Relaxed surfaces of ZnBe31O32 (P-4m2)

Miller indices refer to the conventional cell with roughly a = 10.8 Å, c = 3.8 Å. A slab's termination, or an adsorbate's site, needn't be the most stable one. Unless it was free, the lattice is the bulk crystal's, which may come from another functional.

A (100) slab (31 Be, 32 O and 1 Zn atoms), relaxed in r2SCAN with the first 32 atoms held:
64
Lattice="3.8207 0 0 0 10.8087 0 0 0 23.392" pbc="T T F"
O 0.976 0 9.705
Be 1.924 1.358 9.682
O 0.965 2.709 9.675
Be 1.91 4.059 9.672
O 0.952 5.404 9.67
Be 1.91 6.75 9.672
O 0.965 8.1 9.675
Be 1.924 9.451 9.682
Be 0.013 0 11.018
O 2.881 1.357 11.018
Be 0.008 2.708 11.018
O 2.869 4.056 11.018
Be 0 5.404 11.018
O 2.869 6.752 11.018
Be 0.008 8.101 11.018
O 2.881 9.452 11.018
O 0.976 0 12.331
Be 1.924 1.358 12.353
O 0.965 2.709 12.361
Be 1.91 4.059 12.363
O 0.952 5.404 12.366
Be 1.91 6.75 12.363
O 0.965 8.1 12.361
Be 1.924 9.451 12.353
Be 0.029 0 13.655
O 2.897 1.37 13.692
Be 0 2.722 13.7
O 2.856 4.061 13.713
Be 3.812 5.404 13.715
O 2.856 6.747 13.713
Be 0 8.087 13.7
O 2.897 9.439 13.692
O 1.026 0 7.039
O 1.024 2.7 7.024
O 1.02 5.404 7.019
O 1.024 8.109 7.024
Be 1.727 1.351 7.205
Be 1.721 4.053 7.194
Be 1.721 6.756 7.194
Be 1.727 9.458 7.205
Be 0.006 0 8.298
O 2.887 1.351 8.318
Be 3.82 2.704 8.283
O 2.88 4.054 8.307
Be 3.815 5.404 8.276
O 2.88 6.755 8.307
Be 3.82 8.104 8.283
O 2.887 9.458 8.318
O 1.075 0 14.969
Be 1.92 1.381 15.07
O 0.936 2.72 15.063
Be 1.887 4.066 15.096
O 0.952 5.404 15.061
Be 1.887 6.742 15.096
O 0.936 8.088 15.063
Be 1.92 9.428 15.07
Be 3.605 2.779 16.186
Be 3.628 5.404 16.173
Be 3.605 8.029 16.186
O 2.773 1.541 16.448
O 2.897 4.1 16.358
O 2.897 6.708 16.358
O 2.773 9.268 16.448
Zn 3.769 0 16.532

A (110) slab (62 Be, 64 O and 2 Zn atoms), relaxed in r2SCAN with the first 72 atoms held:
128
Lattice="3.8207 0 0 0 15.2858 0 0 0 31.0706" pbc="T T F"
Be 0 0 11.714
Be 1.91 1.903 11.714
Be 0 3.794 11.714
Be 1.91 5.65 11.714
Zn 0 7.643 11.714
Be 1.91 9.636 11.714
Be 0 11.492 11.714
Be 1.91 13.383 11.714
O 0.952 0.953 12.667
O 2.856 2.856 12.67
O 0.924 4.744 12.676
O 2.897 10.542 12.676
O 0.965 12.43 12.67
O 2.869 14.333 12.667
O 2.731 6.558 12.798
O 1.089 8.727 12.798
Be 1.91 0 13.617
Be 3.812 1.907 13.621
Be 1.897 3.806 13.631
Be 1.924 11.48 13.631
Be 0.008 13.379 13.621
Be 3.792 5.687 13.67
Be 1.91 7.643 13.707
Be 0.029 9.599 13.67
O 2.856 0.956 14.569
O 0.94 2.862 14.576
O 2.845 4.75 14.607
O 0.924 6.681 14.613
O 2.897 8.605 14.613
O 0.976 10.536 14.607
O 2.881 12.424 14.576
O 0.965 14.33 14.569
Be 0 0 15.507
Be 1.897 1.917 15.52
Be 3.807 3.821 15.535
Be 0.013 11.464 15.535
Be 1.924 13.369 15.52
Be 1.897 5.726 15.551
Be 0 7.643 15.563
Be 1.924 9.56 15.551
O 0.924 0.962 16.458
O 2.845 2.893 16.464
O 0.94 4.781 16.495
O 2.856 6.687 16.501
O 0.965 8.599 16.501
O 2.881 10.505 16.495
O 0.976 12.393 16.464
O 2.897 14.324 16.458
Be 1.91 0 17.364
Be 3.792 1.956 17.4
Be 1.897 3.837 17.44
Be 3.812 5.736 17.45
Be 0.008 9.55 17.45
Be 1.924 11.449 17.44
Be 0.029 13.329 17.4
Be 1.91 7.643 17.454
O 2.731 1.085 18.272
O 1.089 14.201 18.272
O 0.924 2.899 18.395
O 2.856 4.787 18.401
O 0.952 6.69 18.404
O 2.869 8.596 18.404
O 0.965 10.498 18.401
O 2.897 12.387 18.395
Zn 0 0 19.357
Be 1.91 1.993 19.357
Be 0 3.849 19.357
Be 1.91 5.74 19.357
Be 0 7.643 19.357
Be 1.91 9.546 19.357
Be 0 11.436 19.357
Be 1.91 13.293 19.357
O 2.95 1.064 6.917
O 0.984 14.444 7.039
Be 1.63 0.493 7.327
Be 3.143 2.288 7.685
Be 3.698 15.147 7.89
Be 1.644 13.487 8.039
O 0.908 0.899 8.776
O 1.122 4.774 8.776
O 2.659 10.453 8.79
O 0.928 12.502 8.901
O 2.794 14.311 8.858
O 2.956 2.863 8.962
Be 1.927 3.806 9.633
Be 1.852 11.468 9.588
Be 1.884 0.004 9.84
Be 0.048 1.912 9.836
Be 0.23 5.339 9.756
Be 3.58 9.96 9.769
Be 3.785 13.316 9.815
Be 1.887 7.688 9.9
O 1.064 6.619 10.498
O 2.753 8.682 10.548
O 2.867 0.947 10.768
O 0.983 2.862 10.782
O 2.936 4.814 10.77
O 0.877 10.476 10.769
O 2.85 12.411 10.788
O 0.939 14.352 10.785
O 2.943 2.833 20.302
O 0.971 4.768 20.282
O 2.881 6.709 20.286
O 0.954 8.59 20.303
O 2.837 10.504 20.288
O 0.885 12.457 20.3
O 1.068 1.039 20.522
O 2.757 14.262 20.572
Be 1.934 0.045 21.171
Be 1.937 7.647 21.231
Be 3.773 9.555 21.235
Be 0.24 2.317 21.302
Be 0.035 5.673 21.256
Be 3.591 12.982 21.315
Be 1.894 11.449 21.437
Be 1.969 3.825 21.482
O 0.865 10.506 22.109
O 2.893 4.859 22.17
O 1.027 6.669 22.212
O 1.162 2.81 22.28
O 2.913 8.542 22.294
O 2.699 12.417 22.295
Be 2.177 5.844 23.032
Be 0.122 7.504 23.18
Be 0.678 9.931 23.385
Be 2.191 8.136 23.744
O 2.837 6.801 24.032
O 0.87 8.707 24.154

A (100) slab (31 Be, 32 O and 1 Zn atoms), relaxed in r2SCAN with the first 32 atoms held:
64
Lattice="3.8207 0 0 0 10.8087 0 0 0 23.5749" pbc="T T F"
Be 0.013 0 9.667
O 2.881 1.357 9.667
Be 0.008 2.708 9.667
O 2.869 4.056 9.667
Be 0 5.404 9.667
O 2.869 6.752 9.667
Be 0.008 8.101 9.667
O 2.881 9.452 9.667
O 0.976 0 10.98
Be 1.924 1.358 11.002
O 0.965 2.709 11.01
Be 1.91 4.059 11.012
O 0.952 5.404 11.015
Be 1.91 6.75 11.012
O 0.965 8.1 11.01
Be 1.924 9.451 11.002
Be 0.029 0 12.305
O 2.897 1.37 12.341
Be 0 2.722 12.349
Be 0 8.087 12.349
O 2.897 9.439 12.341
O 2.856 4.061 12.362
Be 3.812 5.404 12.364
O 2.856 6.747 12.362
O 1.089 0 13.537
Be 1.91 1.409 13.662
O 0.924 2.73 13.701
Be 1.897 4.069 13.714
O 0.94 5.404 13.715
Be 1.897 6.74 13.714
O 0.924 8.079 13.701
Be 1.91 9.399 13.662
O 2.935 1.352 7.013
O 2.932 4.053 7.015
O 2.932 6.755 7.015
O 2.935 9.457 7.013
Be 3.635 0 7.186
Be 3.634 2.703 7.188
Be 3.632 5.404 7.189
Be 3.634 8.106 7.188
O 0.976 0 8.296
Be 1.911 1.352 8.271
O 0.973 2.703 8.301
Be 1.907 4.054 8.272
O 0.97 5.404 8.303
Be 1.907 6.755 8.272
O 0.973 8.105 8.301
Be 1.911 9.457 8.271
O 2.775 1.517 15.068
Be 3.789 2.763 15.097
O 2.842 4.085 15.084
Be 3.786 5.404 15.11
O 2.842 6.723 15.084
Be 3.789 8.046 15.097
O 2.775 9.292 15.068
Zn 0.072 0 15.228
Be 1.684 4.068 16.203
Be 1.684 6.741 16.203
Be 1.768 1.431 16.299
Be 1.768 9.378 16.299
O 0.955 2.729 16.398
O 0.975 5.404 16.378
O 0.955 8.079 16.398
O 1.354 0 16.679

A (111) slab (93 Be, 96 O and 3 Zn atoms), relaxed in r2SCAN with the first 72 atoms held:
192
Lattice="11.4641 0 0 1.2733 11.3932 0 0 0 24.2351" pbc="T T F"
O 4.767 0.432 10.427
O 9.243 1.895 10.411
O 2.234 3.277 10.416
O 6.685 4.697 10.405
O 11.174 6.106 10.387
O 4.135 7.539 10.43
O 8.382 8.952 10.481
O 1.609 10.403 10.461
Be 8.927 0.355 10.84
Be 1.917 1.715 10.849
Be 6.367 3.137 10.836
Be 10.839 4.547 10.83
Be 8.225 7.357 10.809
Be 3.819 5.975 10.851
Be 1.326 8.815 10.891
Be 5.713 10.258 10.855
O 7.318 0.181 11.248
O 9.243 4.386 11.242
O 0.329 1.577 11.268
O 4.776 2.993 11.269
O 2.234 5.83 11.282
O 6.651 7.24 11.286
O 4.135 10.113 11.288
O 11.274 8.629 11.45
Be 0.02 0.018 11.712
Be 4.454 1.431 11.7
Be 8.922 2.853 11.688
Be 1.917 4.268 11.7
Be 6.351 5.681 11.687
Be 10.883 7.06 11.7
Be 3.818 8.542 11.712
Be 8.225 10.031 11.7
O 9.281 6.846 11.949
O 2.866 1.285 12.131
O 7.325 2.712 12.111
O 11.793 4.126 12.118
O 4.767 5.547 12.131
O 11.174 11.286 12.114
O 2.259 8.393 12.158
O 6.651 9.839 12.152
Be 7.005 1.16 12.545
Be 11.473 2.566 12.548
Be 8.927 5.36 12.508
Be 4.454 3.984 12.551
Be 1.922 6.825 12.569
Be 6.299 8.259 12.559
Be 10.883 9.734 12.591
Be 3.819 11.112 12.563
O 7.318 5.255 12.939
O 9.281 9.756 12.919
O 5.412 1.009 12.973
O 9.883 2.426 12.969
O 2.866 3.842 12.983
O 11.799 6.665 13.012
O 4.735 8.116 12.988
O 2.234 10.97 12.995
Be 9.565 0.874 13.403
Be 2.549 2.28 13.408
Be 7.005 3.694 13.389
Be 11.484 5.107 13.408
Be 4.44 6.544 13.414
Zn 8.917 7.976 13.408
Be 1.922 9.401 13.428
Be 6.351 10.845 13.408
O 7.969 0.756 13.829
O 0.961 2.138 13.834
O 5.412 3.558 13.822
O 9.901 4.967 13.805
O 2.862 6.4 13.848
O 4.767 10.687 13.844
O 7.108 7.813 13.898
O 11.799 9.264 13.878
O 8.519 10.483 6.59
O 0.903 7.015 6.947
O 1.484 0.079 7.053
O 3.233 4.729 7.065
O 7.933 6.111 7.144
Be 8.854 9.061 7.15
Be 2.238 6.17 7.337
Be 7.061 10.457 7.445
Be 2.974 3.306 7.532
Be 11.742 8.33 7.463
Be 7.554 4.698 7.607
Be 2.435 10.121 7.592
Be 7.608 0.068 7.696
O 10.328 5.389 7.703
Be 11.711 5.895 7.739
Be 7.03 7.141 7.826
O 10.073 8.236 7.79
O 7.448 8.683 7.781
O 12.409 9.716 7.837
O 5.591 11.027 7.794
O 8.468 1.318 7.865
O 1.601 2.736 7.879
O 6.126 4.194 7.888
O 3.388 7 7.93
Be 9.244 6.481 8.031
Be 1.233 1.216 8.083
Be 3.963 5.602 8.102
Be 5.648 2.87 8.447
Be 9.664 0.652 8.462
Be 10.086 4.165 8.504
Be 4.97 9.829 8.498
O 4.141 2.47 8.568
O 11.136 0.964 8.742
O 8.551 3.887 8.677
O 1.362 5.311 8.667
O 3.463 9.548 8.712
O 5.93 6.692 8.763
O 7.888 10.955 8.825
Be 3.827 0.834 8.952
Be 8.176 2.354 9.045
Be 1.212 3.748 9.022
Be 3.08 7.936 9.118
Be 12.224 10.655 9.141
Be 5.803 5.181 9.161
Be 7.475 9.392 9.258
O 6.623 2.172 9.537
O 11.097 3.533 9.544
O 10.646 10.843 9.499
O 2.282 0.706 9.56
O 4.222 4.968 9.59
O 8.583 6.442 9.55
O 5.922 9.248 9.65
O 1.597 7.837 9.706
Zn 10.226 8.883 9.695
Be 6.312 0.59 9.979
Be 10.866 2 9.966
Be 3.779 3.444 9.955
Be 8.275 4.947 9.976
Be 1.209 6.315 9.96
Be 5.645 7.651 9.969
Be 3.184 10.581 9.997
Be 9.407 3.529 13.966
Be 5.093 2.013 14.167
Be 2.521 4.789 14.213
Be 4.378 9.129 14.243
Be 8.88 10.629 14.217
Be 0.683 0.579 14.278
Be 6.955 6.239 14.251
Be 11.483 7.68 14.27
O 8.018 3.305 14.629
O 0.987 4.612 14.609
O 10.531 0.549 14.717
O 3.529 1.873 14.661
O 7.336 10.391 14.712
O 5.41 6.04 14.825
O 2.816 8.863 14.758
Be 0.612 3.168 14.884
Be 3.17 0.338 15.032
Be 7.707 1.76 15.016
O 9.994 7.568 14.983
Be 2.601 7.236 15.141
Be 6.931 8.854 15.209
O 6.084 1.571 15.311
Be 5.098 4.408 15.251
Be 9.624 5.934 15.26
Be 11.45 10.457 15.275
O 1.647 0.286 15.478
O 7.983 5.702 15.544
O 1.026 7.411 15.614
O 3.498 4.257 15.671
O 5.27 8.651 15.715
Be 1.536 8.885 15.708
O 9.843 10.27 15.701
Be 7.476 4.241 15.799
Be 4.812 7.106 15.848
Be 10.193 1.651 15.85
Be 9.361 8.755 15.857
Be 5.741 0.085 15.963
Be 3.374 2.691 16.047
O 11.097 2.911 16.044
O 8.736 1.486 16.28
O 5.483 11.218 16.271
O 3.445 6.741 16.413
O 7.957 8.524 16.41
O 12.52 10.092 16.432
O 6.206 3.753 16.493
O 10.555 5.567 16.468
Be 11.963 6.238 16.495
Be 2.461 10.783 16.618
Be 8.027 0.181 16.701
Be 11.479 4.33 16.674
Be 2.815 5.314 16.661
Be 4.799 9.873 16.665
Be 6.221 2.119 16.75
O 1.36 5.121 17.146
Zn 7.7 6.815 17.157
Be 3.227 0.515 17.346
O 6.641 0.509 17.259
O 3.299 2 17.347
O 3.668 10.479 17.561

A (210) slab (93 Be, 96 O and 3 Zn atoms), relaxed in r2SCAN with the first 79 atoms held:
192
Lattice="3.8207 0 0 0 24.169 0 0 0 27.8642" pbc="T T F"
Be 3.812 1.211 11.221
O 0.965 4.227 11.227
Be 0.013 7.251 11.216
O 0.965 10.274 11.206
Be 3.812 13.291 11.212
O 0.924 16.281 11.212
Zn 0 19.335 11.216
O 0.924 22.39 11.221
O 2.856 0.01 11.823
Be 1.91 3.019 11.828
O 2.881 6.037 11.823
Be 1.924 9.062 11.804
O 2.856 12.089 11.811
Be 1.897 15.089 11.822
Be 1.91 21.226 11.847
O 2.731 17.963 11.902
O 0.952 1.814 12.428
Be 0.008 4.829 12.427
O 0.976 7.838 12.391
Be 0 10.885 12.398
O 0.94 13.895 12.42
Be 0 22.987 12.434
Be 3.792 16.861 12.454
O 1.089 20.021 12.588
Be 1.91 0.612 13.032
O 2.869 3.623 13.03
Be 1.924 6.634 13.018
O 2.897 9.672 12.996
Be 1.897 12.7 13.016
O 2.845 15.676 13.046
O 2.897 21.781 13.046
Be 1.91 18.705 13.107
Be 0 2.417 13.633
O 0.965 5.428 13.629
Be 0.029 8.43 13.576
O 0.924 11.497 13.604
Be 3.807 14.501 13.633
O 0.965 23.575 13.637
O 0.924 17.506 13.663
Be 0.029 20.572 13.691
O 2.869 1.211 14.236
Be 1.91 4.222 14.235
O 2.897 7.221 14.221
Be 1.91 10.298 14.159
O 2.845 13.327 14.22
Be 1.924 22.369 14.248
Be 1.897 16.303 14.25
O 2.897 19.331 14.271
O 1.089 8.982 14.678
Be 0.008 0.005 14.839
O 0.952 3.02 14.839
Be 0 6.016 14.833
Be 3.792 12.142 14.813
O 0.94 15.108 14.847
Be 0 18.118 14.868
O 0.976 21.165 14.876
Be 1.91 1.815 15.438
O 2.856 4.824 15.443
Be 1.91 7.777 15.42
O 2.731 11.039 15.364
Be 1.897 13.914 15.445
O 2.881 22.966 15.443
O 2.856 16.914 15.456
Be 1.924 19.941 15.463
O 0.965 0.607 16.04
Be 3.812 3.623 16.045
O 0.924 6.613 16.046
Zn 0 9.668 16.05
O 0.924 12.722 16.054
Be 3.812 15.712 16.055
O 0.965 18.728 16.06
Be 0.013 21.752 16.05
O 2.856 2.421 16.645
Be 1.924 23.564 16.638
Be 1.897 5.421 16.656
Be 1.91 11.558 16.68
O 2.856 14.512 16.657
Be 1.91 17.52 16.662
O 2.881 20.539 16.657
O 2.71 15.556 7.028
O 2.656 21.689 7.036
O 2.681 3.649 7.108
O 2.691 9.625 7.103
Be 1.323 15.862 7.53
Be 1.257 3.871 7.596
Be 1.274 9.87 7.592
O 0.964 17.367 7.601
Be 1.276 22.002 7.554
O 0.935 5.361 7.708
O 0.942 11.364 7.712
Be 3.381 14.432 7.746
Be 3.36 20.537 7.689
O 0.913 23.509 7.682
Be 3.335 2.467 7.784
Be 3.352 8.446 7.779
Be 2.455 5.436 7.879
Be 2.453 11.464 7.894
Be 2.429 17.576 7.866
Be 2.388 23.698 7.914
O 2.908 19.134 8.146
O 2.835 1.078 8.221
O 2.858 7.055 8.229
O 2.867 13.064 8.236
O 0.776 2.872 8.719
O 0.787 8.875 8.717
O 0.803 14.904 8.697
O 0.75 21.002 8.672
Be 0.246 18.068 8.809
Be 0.179 0.042 8.896
Be 0.189 6.053 8.915
Be 0.194 12.067 8.916
Be 1.869 19.921 9.303
Be 1.857 1.792 9.419
Be 1.874 7.788 9.405
Be 1.874 13.821 9.393
O 2.981 16.978 9.397
O 2.915 23.117 9.413
O 2.942 4.921 9.454
O 2.942 10.942 9.451
Be 3.797 15.688 9.947
O 1.158 18.655 9.91
Be 3.75 21.827 9.921
Be 3.789 3.659 9.995
Be 3.796 9.677 9.976
O 0.993 0.638 10.084
O 1.011 6.647 10.092
O 1.003 12.688 10.091
O 2.704 20.716 10.485
O 2.839 2.433 10.592
Be 1.956 5.426 10.637
O 2.851 8.457 10.58
Be 1.95 11.463 10.626
O 2.833 14.5 10.577
Be 1.958 17.422 10.594
Be 1.93 23.574 10.632
O 2.741 8.307 16.783
Be 0.008 1.222 17.244
Be 0.045 19.343 17.243
O 0.935 4.215 17.255
Be 0.019 7.206 17.28
Be 0.04 13.33 17.263
O 0.929 16.31 17.287
O 0.927 22.358 17.287
O 1.056 10.339 17.477
O 2.863 0.016 17.818
Be 1.862 2.999 17.833
O 2.917 5.973 17.819
O 2.95 12.095 17.815
O 2.919 18.117 17.775
Be 1.881 15.094 17.892
Be 1.88 21.116 17.869
Be 1.884 9.035 18.044
O 0.926 1.816 18.444
O 1.045 13.83 18.437
O 1.034 19.847 18.42
Be 3.808 4.823 18.451
O 0.999 7.704 18.512
Be 3.783 16.978 18.463
Be 3.748 23.027 18.491
Be 0 10.971 18.579
Be 1.954 0.586 19.008
Be 2.123 6.623 18.998
Be 2.121 12.709 18.991
Be 2.1 18.714 18.952
O 2.756 3.693 19.063
O 2.704 21.867 19.139
O 2.702 15.897 19.152
O 2.749 9.832 19.251
O 0.95 17.708 19.639
Be 3.584 2.536 19.735
O 1.001 5.51 19.651
O 0.993 11.725 19.725
O 0.939 23.627 19.674
Be 0.467 7.003 19.941
Be 0.572 13.328 20.035
Be 0.554 19.318 20.007
Be 1.431 22.233 20.038
Be 1.606 4.133 20.136
Be 1.45 16.323 20.089
O 2.864 7.31 20.229
Be 1.509 10.337 20.22
O 2.872 13.422 20.185
O 2.85 19.387 20.166
O 2.802 1.219 20.284
Be 3.197 14.911 20.277
Be 3.181 20.874 20.259
Be 3.292 8.836 20.373
O 0.757 3.089 20.833
O 0.792 15.147 20.777
O 0.78 21.075 20.772
O 0.811 9.225 20.923
Zn 0.945 1.148 20.984

A (100) slab (62 Be, 64 O and 2 Zn atoms), relaxed in r2SCAN:
128
Lattice="3.8207 0 0 0 21.6174 0 0 0 24.7487" pbc="T T F"
Zn 0.193 0.074 6.658
O 2.8 1.453 6.89
O 2.915 4.092 7.011
O 2.921 6.757 7.016
O 2.831 9.386 6.994
Be 3.608 2.772 7.174
Be 3.632 5.444 7.195
Be 3.619 8.14 7.181
Be 1.878 9.54 8.199
Be 1.95 1.36 8.293
O 0.955 2.676 8.277
Be 1.898 4.086 8.269
O 0.964 5.405 8.31
Be 1.898 6.803 8.258
O 0.946 8.111 8.319
O 1.085 21.552 8.346
O 1.019 10.842 8.435
O 1.029 13.522 8.424
O 1.03 16.203 8.418
O 1.036 18.889 8.395
Be 1.734 12.16 8.57
Be 1.738 14.849 8.598
Be 1.742 17.527 8.598
Be 1.77 20.18 8.646
O 2.899 1.345 9.636
Be 0.002 10.776 9.627
Be 0.008 0.012 9.708
Be 0.015 2.72 9.679
O 2.873 4.043 9.655
Be 0.005 5.427 9.675
O 2.872 6.751 9.672
Be 0.005 8.131 9.661
O 2.89 9.449 9.706
O 2.887 12.165 9.712
Be 0.005 13.491 9.668
O 2.892 14.862 9.716
Be 0.011 16.19 9.681
O 2.896 17.558 9.702
Be 0.019 18.88 9.693
O 2.923 20.26 9.683
Be 1.931 1.354 11.015
O 0.978 2.693 10.988
Be 1.927 4.06 10.995
O 0.971 5.397 11.003
Be 1.925 6.765 10.986
O 0.976 8.101 11.022
Be 1.926 9.464 10.983
O 0.981 18.909 11.047
O 0.985 21.609 11
O 0.979 10.811 11.072
Be 1.927 12.147 11.058
O 0.974 13.51 11.078
Be 1.927 14.848 11.085
O 0.975 16.209 11.068
Be 1.93 17.546 11.094
Be 1.926 20.253 11.101
O 2.889 1.347 12.332
O 2.886 4.048 12.335
Be 0.019 5.4 12.341
Be 0.02 8.102 12.334
Be 0.02 2.697 12.353
O 2.888 6.75 12.35
O 2.893 9.453 12.377
Be 0.02 10.804 12.359
O 2.889 12.156 12.417
Be 0.02 13.506 12.395
O 2.886 14.857 12.414
Be 0.019 16.209 12.407
O 2.888 17.559 12.398
Be 0.02 18.911 12.414
O 2.893 20.262 12.371
Be 0.02 21.613 12.39
Be 1.926 9.444 13.648
O 0.979 0.002 13.677
Be 1.927 1.338 13.69
O 0.974 2.701 13.67
Be 1.927 4.039 13.663
O 0.975 5.4 13.681
Be 1.93 6.738 13.655
O 0.981 8.1 13.702
O 0.985 10.8 13.749
Be 1.931 12.162 13.733
O 0.971 16.206 13.746
O 0.976 18.91 13.726
O 0.978 13.502 13.761
Be 1.927 14.868 13.753
Be 1.925 17.573 13.762
Be 1.926 20.273 13.766
O 2.887 1.357 15.037
O 2.892 4.053 15.033
O 2.896 6.75 15.047
Be 0.008 10.821 15.041
O 2.89 20.258 15.043
Be 0.005 2.683 15.081
Be 0.011 5.381 15.068
Be 0.019 8.071 15.056
O 2.923 9.451 15.065
O 2.899 12.153 15.112
Be 0.015 13.529 15.07
O 2.873 14.852 15.094
Be 0.005 16.236 15.074
O 2.872 17.56 15.076
Be 0.005 18.94 15.087
Be 0.002 21.584 15.122
Be 1.77 9.372 16.103
Be 1.734 1.351 16.179
Be 1.738 4.04 16.15
Be 1.742 6.719 16.15
O 1.019 0.033 16.314
O 1.029 2.713 16.325
O 1.03 5.394 16.331
O 1.036 8.081 16.354
O 1.085 10.744 16.403
O 0.964 16.214 16.439
O 0.946 18.92 16.43
Be 1.95 12.169 16.456
O 0.955 13.485 16.472
Be 1.898 14.895 16.48
Be 1.898 17.611 16.491
Be 1.878 20.349 16.55
Be 3.608 13.58 17.575
Be 3.632 16.253 17.553
Be 3.619 18.949 17.568
O 2.915 14.901 17.738
O 2.921 17.565 17.733
O 2.831 20.195 17.755
O 2.8 12.262 17.859
Zn 0.193 10.882 18.091
